Relaxed structures from a DFT study of the reaction SiCl2(g) + Cl* → SiCl3* (insertion in a surface bond) at a surface Ge atom on Cl-covered Ge(001)-2×1

They can include metastable forms and reference structures, such as a clean host or a free molecule. Learned potentials proposed many of the starting structures, and made any amorphous part.

A slab (Cl18Ge112H32Si), relaxed in r2SCAN+rVV10 with the first 64 atoms held:
163
Lattice="16.001 0 0 0 16.001 0 0 0 27.5" pbc="T T F"
H 2 0.829 6
H 6 0.829 6
H 10.001 0.829 6
H 14.001 0.829 6
H 2 3.171 6
H 6 3.171 6
H 10.001 3.171 6
H 14.001 3.171 6
H 2 4.829 6
H 6 4.829 6
H 10.001 4.829 6
H 14.001 4.829 6
H 2 7.171 6
H 6 7.171 6
H 10.001 7.171 6
H 14.001 7.171 6
H 2 8.83 6
H 6 8.83 6
H 10.001 8.83 6
H 14.001 8.83 6
H 2 11.172 6
H 6 11.172 6
H 10.001 11.172 6
H 14.001 11.172 6
H 2 12.83 6
H 6 12.83 6
H 10.001 12.83 6
H 14.001 12.83 6
H 2 15.172 6
H 6 15.172 6
H 10.001 15.172 6
H 14.001 15.172 6
Ge 2 2 7
Ge 6 2 7
Ge 10.001 2 7
Ge 14.001 2 7
Ge 2 6 7
Ge 6 6 7
Ge 10.001 6 7
Ge 14.001 6 7
Ge 2 10.001 7
Ge 6 10.001 7
Ge 10.001 10.001 7
Ge 14.001 10.001 7
Ge 2 14.001 7
Ge 6 14.001 7
Ge 10.001 14.001 7
Ge 14.001 14.001 7
Ge 0 2 8.414
Ge 4 2 8.414
Ge 8.001 2 8.414
Ge 12.001 2 8.414
Ge 0 6 8.414
Ge 4 6 8.414
Ge 8.001 6 8.414
Ge 12.001 6 8.414
Ge 0 10.001 8.414
Ge 4 10.001 8.414
Ge 8.001 10.001 8.414
Ge 12.001 10.001 8.414
Ge 0 14.001 8.414
Ge 4 14.001 8.414
Ge 8.001 14.001 8.414
Ge 12.001 14.001 8.414
Ge 4.028 0 9.823
Ge 7.973 0 9.824
Ge 12.027 0 9.824
Ge 15.973 0 9.823
Ge 4.026 4 9.823
Ge 7.972 4 9.822
Ge 12.029 3.999 9.822
Ge 15.974 4 9.823
Ge 4.026 8 9.822
Ge 7.973 8.001 9.822
Ge 12.029 8 9.822
Ge 15.974 8.001 9.823
Ge 4.027 12.001 9.823
Ge 7.972 12.001 9.823
Ge 12.029 12.001 9.822
Ge 15.974 12.001 9.823
Ge 2 0 11.16
Ge 10 0 11.163
Ge 2 4 11.161
Ge 10.001 3.996 11.157
Ge 2 8.001 11.161
Ge 10.001 8.001 11.157
Ge 2 12.001 11.161
Ge 10.001 12.004 11.158
Ge 6 0 11.311
Ge 14 0 11.311
Ge 5.999 3.999 11.309
Ge 14.001 4 11.31
Ge 5.999 8.001 11.308
Ge 14.001 8.001 11.309
Ge 5.999 12.002 11.309
Ge 14.001 12.001 11.31
Ge 2 2 12.537
Ge 10 2.001 12.54
Ge 2 6.001 12.537
Ge 10.003 5.998 12.527
Ge 2 10.001 12.537
Ge 10.003 10.002 12.53
Ge 2 14.001 12.537
Ge 10 14 12.54
Ge 6 2 12.768
Ge 14.001 2 12.767
Ge 5.996 6 12.763
Ge 14.002 6.001 12.766
Ge 5.997 10.001 12.764
Ge 14.001 10 12.767
Ge 6 14.001 12.768
Ge 14 14 12.768
Ge 0.089 2 14.08
Ge 3.91 2 14.08
Ge 8.088 2.002 14.085
Ge 11.911 2 14.082
Ge 0.09 6 14.081
Ge 3.91 6.001 14.082
Ge 8.091 5.994 14.065
Ge 11.91 5.997 14.074
Ge 0.09 10 14.081
Ge 3.91 10.001 14.082
Ge 8.09 10.008 14.069
Ge 11.91 10.005 14.078
Ge 0.089 13.999 14.08
Ge 3.91 14.001 14.081
Ge 8.088 14.001 14.083
Ge 11.911 14 14.084
Ge 0.739 -0.001 15.336
Ge 3.26 0 15.336
Ge 8.739 0 15.339
Ge 11.261 0 15.338
Ge 0.739 3.999 15.337
Ge 3.261 4 15.337
Ge 8.74 4.004 15.338
Ge 11.261 4.002 15.337
Ge 0.739 8 15.337
Ge 3.262 8.001 15.34
Ge 8.743 7.999 15.304
Ge 11.266 8 15.328
Ge 0.738 12 15.338
Ge 3.261 12.001 15.339
Ge 8.738 12 15.34
Ge 11.259 12.001 15.342
Cl 7.913 7.986 17.309
Cl 12.005 7.993 17.347
Cl -0.001 -0.001 17.354
Cl 4 0.001 17.355
Cl 8.004 0.002 17.358
Cl 11.998 0.002 17.358
Cl 0 4 17.356
Cl 4.002 4.003 17.355
Cl 8.008 4.032 17.36
Cl 11.992 4.015 17.359
Cl 4 8.001 17.358
Cl 15.999 8 17.355
Cl -0.001 12 17.356
Cl 3.999 12 17.357
Cl 7.995 11.977 17.354
Cl 11.992 11.988 17.362
Si 9.433 7.788 20.018
Cl 9.892 9.825 19.95
Cl 7.488 7.84 20.789
